Relaxed surfaces of AlReW4Si4 (P4/nmm)

Miller indices refer to the conventional cell with roughly a = 3.2 Å, c = 28.1 Å. A slab's termination, or an adsorbate's site, needn't be the most stable one. Unless it was free, the lattice is the bulk crystal's, which may come from another functional.

A (001) slab (2 Al, 2 Re, 8 Si and 8 W atoms), relaxed in RPBE:
20
Lattice="3.1854 0 0 0 3.1854 0 0 0 41.7328" pbc="T T F"
Al 2.389 2.389 7.427
Re 0.796 0.796 8.74
W 2.389 2.389 10.365
Si 0.796 0.796 11.694
Si 2.389 2.389 13.096
W 0.796 0.796 14.34
W 2.389 2.389 16.062
Si 0.796 0.796 17.332
Si 2.389 2.389 18.741
W 0.796 0.796 20.012
W 2.389 2.389 21.721
Si 0.796 0.796 22.991
Si 2.389 2.389 24.401
W 0.796 0.796 25.671
W 2.389 2.389 27.393
Si 0.796 0.796 28.637
Si 2.389 2.389 30.039
W 0.796 0.796 31.368
Re 2.389 2.389 32.992
Al 0.796 0.796 34.306

A (001) slab with H added as an adsorbate (8 Al, 1 H, 8 Re, 32 Si and 32 W atoms), relaxed in RPBE with the first 40 atoms held:
81
Lattice="6.3708 0 0 0 6.3708 0 0 0 41.7328" pbc="T T F"
Al 2.389 2.389 6.177
Al 5.574 2.389 6.177
Al 2.389 5.574 6.177
Al 5.574 5.574 6.177
Re 0.796 0.796 7.49
Re 3.982 0.796 7.49
Re 0.796 3.982 7.49
Re 3.982 3.982 7.49
W 2.389 2.389 9.115
W 5.574 2.389 9.115
W 2.389 5.574 9.115
W 5.574 5.574 9.115
Si 0.796 0.796 10.444
Si 3.982 0.796 10.444
Si 0.796 3.982 10.444
Si 3.982 3.982 10.444
Si 2.389 2.389 11.846
Si 5.574 2.389 11.846
Si 2.389 5.574 11.846
Si 5.574 5.574 11.846
W 0.796 0.796 13.09
W 3.982 0.796 13.09
W 0.796 3.982 13.09
W 3.982 3.982 13.09
W 2.389 2.389 14.812
W 5.574 2.389 14.812
W 2.389 5.574 14.812
W 5.574 5.574 14.812
Si 0.796 0.796 16.082
Si 3.982 0.796 16.082
Si 0.796 3.982 16.082
Si 3.982 3.982 16.082
Si 2.389 2.389 17.491
Si 5.574 2.389 17.491
Si 2.389 5.574 17.491
Si 5.574 5.574 17.491
W 0.796 0.796 18.762
W 3.982 0.796 18.762
W 0.796 3.982 18.762
W 3.982 3.982 18.762
W 2.389 2.389 20.471
W 5.574 2.389 20.471
W 2.389 5.574 20.471
W 5.574 5.574 20.471
Si 0.796 0.796 21.739
Si 3.982 0.796 21.739
Si 0.796 3.982 21.739
Si 3.982 3.982 21.738
Si 2.389 2.389 23.148
Si 5.575 2.389 23.148
Si 2.389 5.575 23.148
Si 5.575 5.575 23.148
W 0.796 0.796 24.422
W 3.982 0.796 24.42
W 0.796 3.982 24.42
W 3.982 3.982 24.419
W 2.39 2.39 26.142
W 5.574 2.39 26.142
W 2.39 5.574 26.142
W 5.574 5.574 26.142
Si 0.796 0.796 27.379
Si 3.982 0.796 27.382
Si 0.796 3.982 27.382
Si 3.982 3.982 27.386
Si 2.391 2.391 28.793
Si 5.573 2.391 28.793
Si 2.391 5.573 28.793
Si 5.573 5.573 28.793
W 0.796 0.796 30.137
W 3.982 0.796 30.118
W 0.796 3.982 30.118
W 3.982 3.982 30.118
Re 2.372 2.372 31.713
Re 5.591 2.372 31.713
Re 2.372 5.591 31.713
Re 5.591 5.591 31.713
Al 3.982 3.982 33.024
Al 3.982 0.796 33.052
Al 0.796 3.982 33.052
Al 0.796 0.796 33.37
H 0.796 0.796 34.981

A (001) slab with H added as an adsorbate (8 Al, 1 H, 8 Re, 32 Si and 32 W atoms), relaxed in RPBE with the first 40 atoms held:
81
Lattice="6.3708 0 0 0 6.3708 0 0 0 41.7328" pbc="T T F"
Al 2.389 2.389 6.177
Al 5.574 2.389 6.177
Al 2.389 5.574 6.177
Al 5.574 5.574 6.177
Re 0.796 0.796 7.49
Re 3.982 0.796 7.49
Re 0.796 3.982 7.49
Re 3.982 3.982 7.49
W 2.389 2.389 9.115
W 5.574 2.389 9.115
W 2.389 5.574 9.115
W 5.574 5.574 9.115
Si 0.796 0.796 10.444
Si 3.982 0.796 10.444
Si 0.796 3.982 10.444
Si 3.982 3.982 10.444
Si 2.389 2.389 11.846
Si 5.574 2.389 11.846
Si 2.389 5.574 11.846
Si 5.574 5.574 11.846
W 0.796 0.796 13.09
W 3.982 0.796 13.09
W 0.796 3.982 13.09
W 3.982 3.982 13.09
W 2.389 2.389 14.812
W 5.574 2.389 14.812
W 2.389 5.574 14.812
W 5.574 5.574 14.812
Si 0.796 0.796 16.082
Si 3.982 0.796 16.082
Si 0.796 3.982 16.082
Si 3.982 3.982 16.082
Si 2.389 2.389 17.491
Si 5.574 2.389 17.491
Si 2.389 5.574 17.491
Si 5.574 5.574 17.491
W 0.796 0.796 18.762
W 3.982 0.796 18.762
W 0.796 3.982 18.762
W 3.982 3.982 18.762
W 2.389 2.389 20.469
W 5.574 2.389 20.47
W 2.389 5.574 20.47
W 5.574 5.574 20.471
Si 0.797 0.797 21.739
Si 3.982 0.797 21.739
Si 0.797 3.982 21.739
Si 3.982 3.982 21.739
Si 2.389 2.389 23.149
Si 5.574 2.389 23.151
Si 2.389 5.574 23.151
Si 5.574 5.574 23.15
W 0.797 0.797 24.419
W 3.981 0.797 24.419
W 0.797 3.981 24.419
W 3.981 3.981 24.419
W 2.389 2.389 26.139
W 5.574 2.389 26.149
W 2.389 5.574 26.149
W 5.574 5.574 26.147
Si 0.797 0.797 27.389
Si 3.981 0.797 27.389
Si 0.797 3.981 27.389
Si 3.981 3.981 27.389
Si 2.389 2.389 28.779
Si 5.574 2.389 28.785
Si 2.389 5.574 28.785
Si 5.574 5.574 28.784
W 0.803 0.803 30.104
W 3.975 0.803 30.104
W 0.803 3.975 30.104
W 3.975 3.975 30.104
Re 5.574 5.574 31.686
Re 2.389 2.389 31.816
Re 5.574 2.389 31.778
Re 2.389 5.574 31.778
Al 0.74 0.74 33.034
Al 4.038 0.74 33.034
Al 0.74 4.038 33.034
Al 4.038 4.038 33.034
H 2.389 2.389 33.522
